Relaxed structures: Cmc21 SrBi2Ta2O9(100) on Fm-3m MgS(100)

2 cells of SrBi2Ta2O9(100) on 5 of MgS(100), with [011] along [01-3]; the film is strained by +5.0% and +4.7% in the plane and −3.3% along its normal. The learned potential PET-MAD placed the film on the substrate, for up to three pairs of terminations. DFT then relaxed up to 6 Å on each side of the interface, with the rest of the substrate held and the rest of the film rigid, and the same atoms of each slab alone.

The interface (16 Bi, 35 Mg, 72 O, 35 S, 8 Sr and 16 Ta atoms), relaxed in r2SCAN+rVV10:
182
Lattice="3.6629 7.3259 0 -7.3259 3.6629 0 0 0 56" pbc="T T F"
S -1.833 1.828 7.056
S -5.496 5.491 7.056
S -1.833 5.491 7.056
S 1.83 5.491 7.056
S -1.833 9.153 7.056
Mg -3.666 3.662 7.24
Mg -0.003 3.662 7.24
Mg -3.666 7.325 7.24
Mg -0.003 7.325 7.24
Mg 3.66 7.325 7.24
Mg -1.832 1.831 9.668
S -3.664 3.66 9.748
S -0.001 3.66 9.748
Mg -5.495 5.494 9.668
Mg -1.832 5.494 9.668
Mg 1.831 5.494 9.668
S -3.664 7.323 9.748
S -0.001 7.323 9.748
Mg -1.832 9.156 9.668
S -3.664 10.986 9.748
Mg 0 0 12.311
S -1.832 1.831 12.311
Mg -3.663 3.663 12.311
Mg 0 3.663 12.311
S -5.494 5.494 12.311
S -1.832 5.494 12.311
S 1.831 5.494 12.311
Mg -3.663 7.326 12.311
Mg 0 7.326 12.311
S -1.832 9.157 12.311
S 0 0 14.902
Mg -1.832 1.831 14.902
S -3.663 3.663 14.902
S 0 3.663 14.902
Mg -5.494 5.494 14.902
Mg -1.832 5.494 14.902
Mg 1.831 5.494 14.902
S -3.663 7.326 14.902
S 0 7.326 14.902
Mg -1.832 9.157 14.902
Mg 0 0 17.492
S -1.832 1.831 17.492
Mg -3.663 3.663 17.492
Mg 0 3.663 17.492
S -5.494 5.494 17.492
S -1.832 5.494 17.492
S 1.831 5.494 17.492
Mg -3.663 7.326 17.492
Mg 0 7.326 17.492
S -1.832 9.157 17.492
S -3.664 3.664 20.005
Mg 1.836 5.513 20.008
S -7.316 3.67 20.111
S 0.013 3.671 20.13
Mg -5.505 5.508 20.116
Mg -1.819 5.498 20.086
S -3.671 7.338 20.121
S -0.001 7.316 20.108
Mg -1.832 9.142 20.064
Mg -1.823 1.815 20.177
Mg -3.643 3.643 22.45
S 1.829 5.611 22.62
S -1.914 5.431 22.678
S -1.767 9.201 22.65
Mg 0.032 0.083 22.78
S -1.879 1.862 22.796
Mg -0.005 3.627 22.772
S -5.443 5.489 22.751
Mg -3.644 7.307 22.757
Mg -0.068 7.322 22.811
O 0.281 4.023 24.72
O -3.64 7.798 24.708
O -0.496 6.991 24.831
O -3.595 10.851 24.792
Bi 2.089 5.513 25.189
Bi -1.796 8.617 25.484
Bi -1.288 5.134 25.602
Bi -6.406 5.151 25.784
O -0.787 1.786 27.02
O -5.215 3.71 26.975
O 0.266 5.388 27.057
O -2.451 7.264 27.066
Ta -1.215 2 28.842
O -2.98 2.732 28.815
Ta -4.86 3.844 28.836
O -4.783 8.229 28.795
O -3.875 5.481 28.881
Ta 0.62 5.682 28.883
O 1.605 7.305 28.896
Ta -3.02 7.484 28.851
O -0.32 3.665 29.199
O -6.563 4.649 29.231
O -2.132 9.174 29.156
O -1.074 6.467 29.285
O -1.329 1.663 30.844
O -4.551 3.627 30.844
Sr -2.12 4.736 30.845
O 0.944 5.458 30.844
Sr -5.757 6.576 30.845
O -3.16 7.158 30.844
Sr -0.263 8.408 30.845
Sr -3.951 10.23 30.845
O -0.334 3.683 32.517
O -6.568 4.649 32.513
O -1.074 6.48 32.513
O -2.165 9.177 32.517
Ta -4.851 3.838 32.848
O -3.847 5.463 32.844
Ta 0.644 5.669 32.848
O 1.647 7.294 32.844
Ta -1.201 2 32.851
O -2.994 2.683 32.852
Ta -3.032 7.494 32.851
O -4.826 8.178 32.852
O -0.791 1.809 34.668
O -5.062 3.453 34.669
O 0.433 5.284 34.669
O -2.623 7.303 34.668
Bi 1.258 3.29 35.637
Bi -2.025 5.235 35.635
Bi 3.47 7.067 35.635
Bi -0.573 8.784 35.637
O -3.145 2.967 36.782
O 2.349 4.798 36.782
O -3.836 5.791 36.783
O 1.658 7.622 36.783
O -0.396 3.878 36.876
O -6.58 4.881 36.864
O -1.086 6.713 36.864
O -2.227 9.372 36.876
Bi -1.496 2.364 38.02
Bi -4.773 4.324 38.024
Bi 0.721 6.156 38.024
Bi -3.328 7.858 38.02
O -2.309 4.367 38.983
O -5.376 6.386 38.984
O 0.119 8.217 38.984
O -4.141 9.862 38.983
O -0.247 3.601 40.8
O -6.595 4.548 40.81
Ta -2.105 4.753 40.806
O -1.101 6.379 40.81
Ta -5.782 6.578 40.802
Ta -0.287 8.409 40.802
O -2.078 9.095 40.8
Ta -3.937 10.247 40.806
O -3.079 2.765 41.137
O -3.822 5.561 41.138
O 1.672 7.393 41.138
O -4.91 8.26 41.137
Sr -1.179 1.998 42.81
Sr -4.867 3.82 42.81
O -1.803 4.543 42.809
Sr 0.628 5.652 42.81
O -5.907 6.242 42.809
Sr -3.01 7.492 42.81
O -0.413 8.074 42.809
O -3.635 10.037 42.809
O -3.066 2.756 44.406
O -3.818 5.556 44.4
O 1.676 7.388 44.4
O -4.898 8.25 44.406
O -0.218 3.639 44.84
O -6.627 4.555 44.835
Ta -2.12 4.749 44.799
O -1.133 6.387 44.835
Ta -5.769 6.586 44.798
Ta -0.275 8.418 44.798
O -2.05 9.133 44.84
Ta -3.951 10.244 44.799
O -2.549 4.374 46.598
O 2.945 6.205 46.598
O -5.197 6.534 46.598
O 0.297 8.366 46.598
Bi -1.768 1.866 47.823
Bi -4.323 4.067 47.825
Bi 1.172 5.899 47.825
Bi -3.6 7.36 47.823
O -3.216 2.754 48.953
O 2.278 4.585 48.953
O -3.705 5.648 48.954
O 1.789 7.479 48.954

The strained slab of Cmc21 SrBi2Ta2O9(100) alone (16 Bi, 72 O, 8 Sr and 16 Ta atoms), relaxed in r2SCAN+rVV10:
112
Lattice="3.6629 7.3259 0 -7.3259 3.6629 0 0 0 38.4" pbc="T T F"
O -0.421 3.685 7.077
O -6.472 4.72 7.074
O -0.978 6.551 7.074
O -2.252 9.179 7.077
Bi 1.001 2.763 8.2
Bi -1.562 4.963 8.201
Bi -0.83 8.258 8.2
Bi -3.393 10.457 8.201
O -0.606 1.961 9.433
O -5.288 3.461 9.432
O 0.207 5.292 9.432
O -2.438 7.456 9.433
Ta -1.185 2.014 11.228
O -2.964 2.727 11.185
Ta -4.854 3.842 11.228
O -3.86 5.48 11.192
Ta 0.64 5.673 11.228
O 1.635 7.311 11.192
Ta -3.017 7.508 11.228
O -4.795 8.221 11.185
O -0.316 3.68 11.623
O -6.549 4.654 11.629
O -1.055 6.486 11.629
O -2.147 9.175 11.623
O -1.319 1.671 13.219
O -4.541 3.634 13.219
Sr -2.11 4.744 13.22
O 0.954 5.466 13.219
Sr -5.747 6.584 13.22
O -3.15 7.165 13.219
Sr -0.253 8.415 13.22
Sr -3.941 10.238 13.22
O -0.324 3.69 14.892
O -6.558 4.656 14.888
O -1.064 6.488 14.888
O -2.155 9.185 14.892
Ta -1.191 2.007 15.226
O -2.984 2.691 15.227
Ta -4.841 3.845 15.223
O -3.837 5.47 15.219
Ta 0.653 5.677 15.223
O 1.657 7.302 15.219
Ta -3.022 7.502 15.226
O -4.816 8.185 15.227
O -0.781 1.817 17.043
O -5.052 3.46 17.044
O 0.442 5.292 17.044
O -2.613 7.311 17.043
Bi 1.268 3.297 18.012
Bi -2.015 5.243 18.01
Bi 3.48 7.074 18.01
Bi -0.563 8.791 18.012
O -3.136 2.974 19.157
O 2.359 4.806 19.157
O -6.571 4.889 19.239
O -3.826 5.798 19.158
O -1.076 6.72 19.239
O 1.668 7.63 19.158
O -0.386 3.885 19.251
O -2.217 9.38 19.251
Bi -1.486 2.371 20.395
Bi -4.763 4.332 20.399
Bi 0.731 6.163 20.399
Bi -3.318 7.866 20.395
O -2.299 4.375 21.358
O -5.366 6.393 21.359
O 0.129 8.224 21.359
O -4.131 9.869 21.358
O -0.237 3.608 23.175
O -6.585 4.555 23.185
Ta -2.095 4.76 23.181
O -1.091 6.386 23.185
Ta -5.772 6.585 23.177
Ta -0.278 8.417 23.177
O -2.068 9.103 23.175
Ta -3.927 10.255 23.181
O -3.069 2.773 23.512
O -3.812 5.569 23.513
O 1.682 7.4 23.513
O -4.901 8.268 23.512
Sr -1.169 2.005 25.185
Sr -4.857 3.828 25.185
O -1.794 4.55 25.184
Sr 0.638 5.659 25.185
O -5.898 6.25 25.184
Sr -3 7.5 25.185
O -0.403 8.081 25.184
O -3.625 10.044 25.184
O -3.057 2.763 26.781
O -3.808 5.564 26.775
O 1.686 7.395 26.775
O -4.888 8.258 26.781
O -0.208 3.646 27.215
O -6.617 4.563 27.21
Ta -2.11 4.757 27.174
O -1.123 6.394 27.21
Ta -5.76 6.594 27.173
Ta -0.265 8.425 27.173
O -2.04 9.141 27.215
Ta -3.942 10.251 27.174
O -2.539 4.381 28.973
O 2.955 6.213 28.973
O -5.188 6.542 28.973
O 0.307 8.373 28.973
Bi -1.758 1.873 30.198
Bi -4.313 4.075 30.2
Bi 1.182 5.906 30.2
Bi -3.59 7.368 30.198
O -3.206 2.761 31.328
O 2.288 4.593 31.328
O -3.695 5.655 31.329
O 1.799 7.487 31.329
